Relaxed structures: V(110) on MgF2(110) (rutile structure)

The metal film is strained to fit the substrate, and the learned potential PET-MAD placed it. DFT then relaxed the substrate's upper half and the film's two nearest planes, with the rest of the film rigid.

The interface (48 F, 24 Mg and 52 V atoms), relaxed in r2SCAN+rVV10:
124
Lattice="-6.5114 3.0382 0 -6.5114 -9.1146 0 0 0 28.3927" pbc="T T F"
F -9.766 -6.081 5.5
F -9.766 -3.042 5.5
F -3.255 -3.042 5.5
F -3.255 -0.004 5.5
Mg -9.764 -4.561 6.635
Mg -9.764 -1.523 6.635
Mg -3.253 -1.523 6.635
Mg -3.253 1.515 6.635
F -7.736 -7.599 6.669
F -11.793 -4.56 6.673
F -7.736 -4.56 6.669
F -5.281 -4.56 6.673
F -7.736 -1.522 6.669
F -5.281 -1.522 6.673
F -1.224 -1.522 6.669
F -5.281 1.516 6.673
Mg -6.509 -6.079 6.85
Mg -6.509 -3.041 6.85
Mg -6.509 -0.003 6.85
Mg -6.509 3.035 6.85
F -9.764 -6.079 8.052
F -9.764 -3.04 8.052
F -3.253 -3.04 8.052
F -3.253 -0.002 8.052
F -6.511 -6.077 8.767
F -6.511 -3.039 8.767
F -6.511 0 8.767
F -6.511 3.038 8.767
F -8.483 -7.596 10.04
Mg -6.511 -7.596 10.04
Mg -9.767 -6.076 10.04
F -11.052 -4.557 10.04
F -8.483 -4.557 10.04
Mg -6.511 -4.557 10.04
F -4.54 -4.557 10.04
Mg -9.767 -3.038 10.04
Mg -3.256 -3.038 10.04
F -8.483 -1.519 10.04
Mg -6.511 -1.519 10.04
F -4.54 -1.519 10.04
F -1.971 -1.519 10.04
Mg -3.256 0 10.04
Mg -6.511 1.519 10.04
F -4.54 1.519 10.04
F -6.508 -9.101 11.349
F -6.517 -6.091 11.35
F -6.517 -3.043 11.332
F -6.508 0.003 11.332
F -9.769 -6.078 12.022
F -9.776 -3.062 12.01
F -3.258 -3.039 11.962
F -3.249 0.016 12.009
F -5.218 -4.572 13.214
Mg -9.765 -1.52 13.2
F -7.805 -1.527 13.223
F -5.222 -1.515 13.227
Mg -3.263 -1.524 13.206
F -1.298 -1.51 13.218
F -7.819 -7.595 13.325
F -11.719 -4.563 13.325
Mg -9.762 -4.556 13.262
F -7.812 -4.567 13.257
Mg -6.51 -3.043 13.35
Mg -6.518 0 13.349
F -5.216 1.522 13.254
Mg -3.265 1.51 13.257
Mg -6.507 -6.078 13.375
Mg -0.008 -0.003 13.373
F -3.257 -3.046 14.432
F -9.776 -6.087 14.622
F -9.729 -2.97 14.635
F -3.303 -0.062 14.633
V -3.299 -3.044 16.436
V -10.401 -7.157 16.519
V -4.308 -5.397 16.475
V -9.242 -5.018 16.524
V -11.95 -4.728 16.546
V -8.265 -2.59 16.511
V -2.279 -0.701 16.477
V -4.849 -0.486 16.519
V -7.652 -7.442 16.55
V -6.7 -5.088 16.572
V -5.8 -2.812 16.591
V -7.305 -0.246 16.588
V -6.399 2.04 16.568
V -7.082 -8.777 18.625
V -6.021 -6.435 18.626
V -8.546 -6.194 18.588
V -11.074 -5.984 18.594
V -5.017 -4.095 18.64
V -7.545 -3.85 18.616
V -10.051 -3.638 18.567
V -1.576 -2.007 18.639
V -4.049 -1.745 18.614
V -6.556 -1.532 18.628
V -9.058 -1.316 18.611
V -3.054 0.577 18.559
V -5.565 0.785 18.616
V -7.805 -7.492 20.741
V -10.31 -7.259 20.741
V -4.299 -5.389 20.741
V -6.804 -5.155 20.741
V -9.308 -4.922 20.741
V -11.813 -4.688 20.741
V -3.298 -3.052 20.741
V -5.802 -2.818 20.741
V -8.306 -2.584 20.741
V -2.296 -0.715 20.741
V -4.8 -0.481 20.741
V -7.305 -0.247 20.741
V -6.303 2.09 20.741
V -7.054 -8.778 22.845
V -6.052 -6.441 22.845
V -8.557 -6.207 22.845
V -11.061 -5.973 22.845
V -5.051 -4.103 22.845
V -7.555 -3.87 22.845
V -10.059 -3.636 22.845
V -1.545 -2 22.845
V -4.049 -1.766 22.845
V -6.553 -1.533 22.845
V -9.058 -1.299 22.845
V -3.047 0.571 22.845
V -5.552 0.804 22.845

The substrate's slab alone (48 F and 24 Mg atoms), relaxed in r2SCAN+rVV10:
72
Lattice="-6.5114 3.0382 0 -6.5114 -9.1146 0 0 0 28.3927" pbc="T T F"
F -9.766 -6.081 5.5
F -9.766 -3.042 5.5
F -3.255 -3.042 5.5
F -3.255 -0.004 5.5
Mg -9.764 -4.561 6.635
Mg -9.764 -1.523 6.635
Mg -3.253 -1.523 6.635
Mg -3.253 1.515 6.635
F -7.736 -7.599 6.669
F -11.793 -4.56 6.673
F -7.736 -4.56 6.669
F -5.281 -4.56 6.673
F -7.736 -1.522 6.669
F -5.281 -1.522 6.673
F -1.224 -1.522 6.669
F -5.281 1.516 6.673
Mg -6.509 -6.079 6.85
Mg -6.509 -3.041 6.85
Mg -6.509 -0.003 6.85
Mg -6.509 3.035 6.85
F -9.764 -6.079 8.052
F -9.764 -3.04 8.052
F -3.253 -3.04 8.052
F -3.253 -0.002 8.052
F -6.511 -6.077 8.767
F -6.511 -3.039 8.767
F -6.511 0 8.767
F -6.511 3.038 8.767
F -8.483 -7.596 10.04
Mg -6.511 -7.596 10.04
Mg -9.767 -6.076 10.04
F -11.052 -4.557 10.04
F -8.483 -4.557 10.04
Mg -6.511 -4.557 10.04
F -4.54 -4.557 10.04
Mg -9.767 -3.038 10.04
Mg -3.256 -3.038 10.04
F -8.483 -1.519 10.04
Mg -6.511 -1.519 10.04
F -4.54 -1.519 10.04
F -1.971 -1.519 10.04
Mg -3.256 0 10.04
Mg -6.511 1.519 10.04
F -4.54 1.519 10.04
F -6.511 -6.077 11.314
F -6.511 -3.039 11.314
F -6.511 0 11.314
F 0 0 11.314
F -9.764 -6.079 12.028
F -9.764 -3.04 12.028
F -3.253 -3.04 12.028
F -3.253 -0.002 12.028
Mg -6.507 -6.079 13.231
Mg -6.507 -3.041 13.231
Mg -6.507 -0.003 13.231
Mg -6.507 3.035 13.231
F -7.734 -7.598 13.411
F -11.792 -4.56 13.408
Mg -9.763 -4.562 13.445
F -7.734 -4.56 13.411
F -5.28 -4.56 13.408
Mg -9.763 -1.523 13.445
F -7.734 -1.522 13.411
F -5.28 -1.522 13.408
Mg -3.252 -1.523 13.445
F -1.223 -1.522 13.411
F -5.28 1.516 13.408
Mg -3.252 1.515 13.445
F -9.764 -6.081 14.579
F -9.764 -3.043 14.579
F -3.253 -3.043 14.579
F -3.253 -0.004 14.579

The strained film alone (52 V atoms), relaxed in r2SCAN+rVV10:
52
Lattice="-6.5114 3.0382 0 -6.5114 -9.1146 0 0 0 28.3927" pbc="T T F"
V -5.76 -7.648 16.875
V -8.265 -7.414 16.875
V -4.758 -5.311 16.875
V -7.263 -5.077 16.875
V -9.767 -4.843 16.875
V -3.757 -2.974 16.875
V -6.261 -2.74 16.875
V -8.765 -2.506 16.875
V -2.755 -0.636 16.875
V -5.259 -0.403 16.875
V -7.764 -0.169 16.875
V -4.258 1.934 16.875
V -6.762 2.168 16.875
V -6.513 -6.362 18.917
V -9.018 -6.128 18.917
V -11.522 -5.895 18.917
V -5.511 -4.025 18.917
V -8.016 -3.791 18.916
V -10.52 -3.557 18.917
V -2.005 -1.921 18.916
V -4.51 -1.688 18.917
V -7.014 -1.454 18.917
V -9.519 -1.22 18.916
V -1.004 0.416 18.917
V -3.508 0.649 18.917
V -6.012 0.883 18.917
V -5.763 -7.646 21.03
V -8.267 -7.413 21.03
V -4.761 -5.309 21.03
V -7.266 -5.076 21.03
V -9.77 -4.842 21.03
V -3.759 -2.972 21.03
V -6.264 -2.739 21.03
V -8.768 -2.505 21.03
V -2.758 -0.635 21.03
V -5.262 -0.402 21.03
V -7.766 -0.168 21.03
V -4.26 1.936 21.03
V -6.765 2.169 21.03
V -6.514 -6.361 23.134
V -9.019 -6.127 23.134
V -11.523 -5.894 23.134
V -5.513 -4.024 23.134
V -8.017 -3.79 23.134
V -10.521 -3.557 23.134
V -2.006 -1.921 23.134
V -4.511 -1.687 23.134
V -7.015 -1.453 23.134
V -9.52 -1.22 23.134
V -1.005 0.416 23.134
V -3.509 0.65 23.134
V -6.013 0.884 23.134
